Relaxed structures from a DFT study of interstitial H in amorphous Ga-Zn oxide (Ga:Zn = 5:1)

They can include metastable forms and reference structures, such as a clean host or a free molecule. Learned potentials proposed many of the starting structures, and made any amorphous part.

A periodic cell (Ga60HO102Zn12, charge -1), relaxed in r2SCAN:
175
Lattice="12.78 0 0 0 12.78 0 0 0 12.78" pbc="T T T"
Zn 9.451 3.869 0.129
O 12.5 5.175 0.139
Ga 1.527 5.763 0.228
O 7.036 5.147 0.34
Ga 10.011 8.573 0.315
O 10.77 10.288 0.625
O 4.832 2.333 0.729
Ga 7.201 9.251 0.658
O 8.17 2.434 0.792
O 10.931 2.639 0.879
O 8.396 7.844 0.945
O 0.727 9.542 0.933
O 2.228 12.584 0.938
Ga 0.043 3.369 1.041
Ga 0.487 0.069 1.419
O 9.71 5.324 1.409
Ga 7.927 12.41 1.389
Zn 4.045 0.518 1.455
O 1.838 4.089 1.523
Ga 8.09 6.123 1.477
Ga 6.486 2.39 1.565
Ga 4.573 7.38 1.575
Zn 3.846 3.768 1.824
O 11.078 8.105 1.836
O 7.698 10.634 1.849
O 1.328 6.641 1.911
O 6.087 8.319 2.05
O 9.445 0.243 2.213
O 6.608 0.628 2.229
O 0.575 1.773 2.231
Ga 9.63 2.124 2.221
O 4.316 5.724 2.19
Ga 1.456 8.448 2.189
Zn 11.105 6.235 2.34
O 3.32 8.62 2.276
Ga 11.729 9.889 2.26
O 12.332 11.803 2.62
O 12.328 4.383 2.74
O 5.894 3.492 2.882
O 4.476 12.026 2.927
O 3.664 1.981 3.143
Ga 1.375 5.135 3.079
O 7.321 6.161 3.166
O 8.681 3.339 3.393
O 0.31 9.108 3.472
Ga 8.514 10.417 3.483
O 10.316 10.587 3.479
Ga 10.798 12.468 3.526
Ga 1.909 1.791 3.555
O 10.889 1.675 3.654
Ga 6.748 7.893 3.791
Ga 12.125 2.962 3.948
Ga 7.067 4.499 3.925
Ga 5.933 12.757 3.919
O 2.881 4.39 4.022
O 8.425 8.688 4.098
Ga 3.826 8.904 4.06
Zn 4.263 5.781 4.168
O 10.706 6.538 4.301
Ga 3.285 11.913 4.312
O 7.458 11.684 4.424
O 1.77 0.181 4.506
Ga 4.772 2.81 4.489
O 5.531 9.32 4.522
O 2.681 10.215 4.645
O 6.275 1.631 4.826
O 0.956 2.755 4.784
O 3.327 7.312 4.821
O 0.829 5.597 4.855
Ga 9.399 3.562 5.068
O 5.465 4.51 5.084
Ga 9.873 7.981 5.061
Ga 0.927 9.708 5.077
O 11.173 3.881 5.337
Ga 11.87 5.601 5.345
O 10.44 12.423 5.413
O 8.123 4.802 5.533
O 6.332 7.231 5.525
O 4.559 12.56 5.468
Ga 2 4.2 5.678
O 11.223 8.899 5.942
O 0.144 11.116 5.889
O 9.028 2.114 6.123
O 3.64 2.593 6.052
O 1.152 8.259 6.227
Ga 7.58 11.412 6.24
Ga 0.826 12.776 6.172
Ga 7.236 1.644 6.424
Ga 5.671 8.849 6.411
Zn 10.971 10.813 6.438
Ga 7.509 6.227 6.532
Ga 10.444 1.006 6.602
O 8.97 7.4 6.617
O 8.967 10.309 6.624
Ga 2.725 7.204 6.656
Ga 3.885 0.915 6.78
O 12.335 1.261 6.823
O 3.156 5.351 6.87
O 6.072 10.609 6.935
Zn 5.074 4.463 7.046
O 11.865 6.221 7.087
Ga 12.35 8.005 7.108
O 4.018 8.509 7.146
O 2.258 0.094 7.315
O 7.259 0.056 7.329
O 1.082 3.982 7.276
O 6.337 2.836 7.395
Ga 8.565 8.879 7.697
O 6.367 5.767 7.92
Ga 0.039 2.627 8.034
O 6.809 8.427 7.99
O 11.745 11.377 8.312
O 4.573 0.363 8.415
O 9.918 0.894 8.361
Ga 5.798 11.696 8.448
O 11.225 3.525 8.49
Ga 2.589 3.968 8.509
Ga 11.242 5.349 8.595
O 2.114 7.593 8.6
O 1.865 10.389 8.743
O 12.154 8.555 8.829
Ga 3.33 9.128 8.775
O 4.482 3.794 8.918
O 9.7 6.296 9.027
Ga 2.891 12.057 8.956
O 1.546 2.42 9.083
Ga 6.064 7.18 9.094
Ga 6.267 2.961 9.193
Ga 0.105 10.229 9.165
O 4.293 10.747 9.232
O 9.236 9.323 9.315
Zn 9.662 2.612 9.35
Ga 11.046 12.679 9.392
O 8.011 3.733 9.502
Zn 10.532 8.009 9.847
O 2.238 5.084 9.918
Ga 1.282 6.65 9.913
O 4.624 8.076 9.877
O 12.316 5.928 9.992
O 6.966 11.387 9.979
Ga 8.532 5.376 10.131
O 12.219 1.067 10.174
H 4.687 4.486 10.159
O 7.049 6.486 10.54
Ga 8.623 10.588 10.531
O 2.158 12.735 10.514
O 6.309 1.88 10.657
O 10.172 11.674 10.733
Ga 1.392 1.661 10.773
O 12.756 10.28 11.05
O 9.767 1.95 11.187
O 4.754 4.731 11.182
O 9.863 4.896 11.34
O 2.93 2.61 11.392
Ga 4.504 8.88 11.544
Zn 4.621 1.765 11.6
Ga 2.893 4.445 11.574
O 1.283 7.376 11.634
Ga 6.117 11.689 11.647
Zn 7.954 1.553 11.653
Ga 11.394 5.894 11.673
O 10.83 7.649 11.703
O 2.911 9.788 11.71
Ga 11.443 1.623 11.913
Ga 5.935 5.904 11.951
Ga 1.165 9.173 11.999
Ga 11.438 11.226 12.038
O 0.301 2.503 12.129
O 8.529 9.622 12.056
Zn 2.841 11.759 12.066
O 4.643 12.6 12.172
O 5.816 9.939 12.31
O 7.615 12.517 12.38
O 4.81 7.312 12.519
O 12.055 0.017 12.749

A periodic cell (Ga60HO102Zn12, charge -1), relaxed in HSE06:
175
Lattice="12.78 0 0 0 12.78 0 0 0 12.78" pbc="T T T"
Zn 9.461 3.882 0.147
O 12.496 5.169 0.124
Ga 1.517 5.757 0.229
O 7.029 5.174 0.333
Ga 10.014 8.577 0.313
O 10.788 10.281 0.611
O 4.831 2.321 0.745
Ga 7.205 9.259 0.661
O 8.162 2.439 0.797
O 10.927 2.639 0.881
O 8.397 7.854 0.943
O 0.735 9.531 0.926
O 2.222 12.58 0.934
Ga 0.043 3.365 1.038
Ga 0.487 0.074 1.42
O 9.689 5.334 1.425
Ga 7.929 12.411 1.393
Zn 4.031 0.518 1.456
O 1.828 4.091 1.515
Ga 8.075 6.138 1.474
Ga 6.484 2.377 1.578
Ga 4.578 7.376 1.575
Zn 3.841 3.766 1.844
O 11.076 8.117 1.834
O 1.325 6.64 1.906
O 7.701 10.637 1.852
O 6.088 8.318 2.052
O 9.442 0.247 2.216
O 6.618 0.622 2.242
O 0.586 1.772 2.236
Ga 9.628 2.123 2.223
O 4.321 5.726 2.192
Ga 1.456 8.444 2.184
O 3.319 8.605 2.277
Ga 11.729 9.895 2.256
Zn 11.073 6.254 2.353
O 12.329 11.808 2.615
O 12.325 4.377 2.733
O 5.902 3.479 2.892
O 4.473 12.044 2.934
Ga 1.354 5.134 3.068
O 3.658 1.998 3.161
O 7.311 6.165 3.163
O 8.678 3.332 3.394
O 0.319 9.12 3.464
Ga 8.516 10.418 3.483
O 10.313 10.598 3.466
Ga 10.8 12.472 3.521
O 10.893 1.676 3.646
Ga 1.906 1.804 3.572
Ga 6.752 7.899 3.79
Ga 12.119 2.967 3.944
Ga 7.061 4.505 3.92
Ga 5.937 12.748 3.924
O 2.852 4.402 4.016
O 8.426 8.694 4.103
Ga 3.825 8.906 4.053
Zn 4.245 5.774 4.17
O 10.694 6.55 4.311
Ga 3.285 11.919 4.315
O 7.456 11.671 4.43
O 1.778 0.193 4.521
Ga 4.786 2.795 4.504
O 5.526 9.314 4.522
O 2.682 10.22 4.627
O 6.278 1.614 4.838
O 0.944 2.77 4.783
O 0.801 5.601 4.844
O 3.335 7.322 4.823
Ga 9.384 3.556 5.066
O 5.46 4.503 5.077
Ga 9.862 7.985 5.078
Ga 0.935 9.709 5.071
O 11.155 3.888 5.321
Ga 11.85 5.603 5.343
O 10.459 12.425 5.41
O 8.116 4.803 5.524
O 6.338 7.239 5.519
O 4.561 12.547 5.468
Ga 1.98 4.237 5.67
O 11.217 8.895 5.947
O 0.159 11.112 5.892
O 9.032 2.106 6.12
O 3.665 2.577 6.058
O 1.152 8.262 6.224
Ga 7.579 11.404 6.243
Ga 0.833 12.772 6.181
Ga 7.242 1.635 6.432
Ga 5.666 8.847 6.406
Zn 10.978 10.813 6.438
Ga 7.499 6.225 6.525
Ga 10.452 1.005 6.598
O 8.958 7.398 6.625
O 8.964 10.303 6.629
Ga 2.729 7.213 6.652
Ga 3.893 0.9 6.779
O 12.342 1.261 6.822
O 3.145 5.364 6.847
O 6.082 10.598 6.944
Zn 5.064 4.45 7.041
O 11.864 6.222 7.083
Ga 12.351 8.005 7.103
O 4.017 8.511 7.147
O 7.268 0.046 7.325
O 2.265 0.09 7.319
O 1.105 3.97 7.275
O 6.356 2.831 7.402
Ga 8.554 8.879 7.7
O 6.354 5.772 7.906
Ga 0.043 2.632 8.021
O 6.804 8.418 7.982
O 11.753 11.379 8.316
O 4.579 0.341 8.408
O 9.937 0.898 8.355
O 11.241 3.533 8.49
Ga 2.593 3.947 8.514
Ga 5.798 11.68 8.454
Ga 11.253 5.353 8.595
O 2.116 7.597 8.602
O 1.87 10.388 8.749
O 12.15 8.566 8.815
Ga 3.331 9.126 8.774
O 4.478 3.786 8.903
O 9.712 6.289 9.035
Ga 2.897 12.051 8.955
O 1.527 2.422 9.09
Ga 6.061 7.177 9.086
Ga 6.273 2.972 9.193
Ga 0.111 10.229 9.164
O 4.293 10.739 9.23
O 9.22 9.313 9.319
Zn 9.676 2.614 9.354
Ga 11.047 12.676 9.391
O 8.019 3.739 9.498
Zn 10.536 8.011 9.843
O 2.239 5.079 9.907
Ga 1.294 6.647 9.914
O 4.63 8.077 9.878
O 12.323 5.938 9.987
O 6.967 11.384 9.987
Ga 8.539 5.375 10.132
O 12.218 1.044 10.194
H 4.691 4.503 10.18
O 7.044 6.473 10.524
Ga 8.625 10.582 10.533
O 2.167 12.737 10.508
O 6.31 1.909 10.662
O 10.179 11.66 10.725
Ga 1.388 1.654 10.772
O 12.764 10.278 11.048
O 9.773 1.943 11.186
O 4.744 4.744 11.181
O 9.861 4.903 11.348
O 2.929 2.607 11.383
Ga 4.508 8.88 11.543
Zn 4.625 1.765 11.61
Ga 2.881 4.437 11.564
O 1.288 7.378 11.626
Zn 7.955 1.559 11.662
Ga 11.396 5.897 11.663
O 10.821 7.645 11.702
O 2.917 9.784 11.713
Ga 6.124 11.685 11.654
Ga 11.442 1.614 11.917
Ga 5.932 5.916 11.94
Ga 1.173 9.171 11.996
Ga 11.447 11.227 12.03
O 0.299 2.487 12.136
O 8.531 9.632 12.063
Zn 2.848 11.761 12.062
O 4.65 12.595 12.165
O 5.824 9.935 12.306
O 7.609 12.522 12.389
O 4.814 7.317 12.521
O 12.049 0.013 12.757
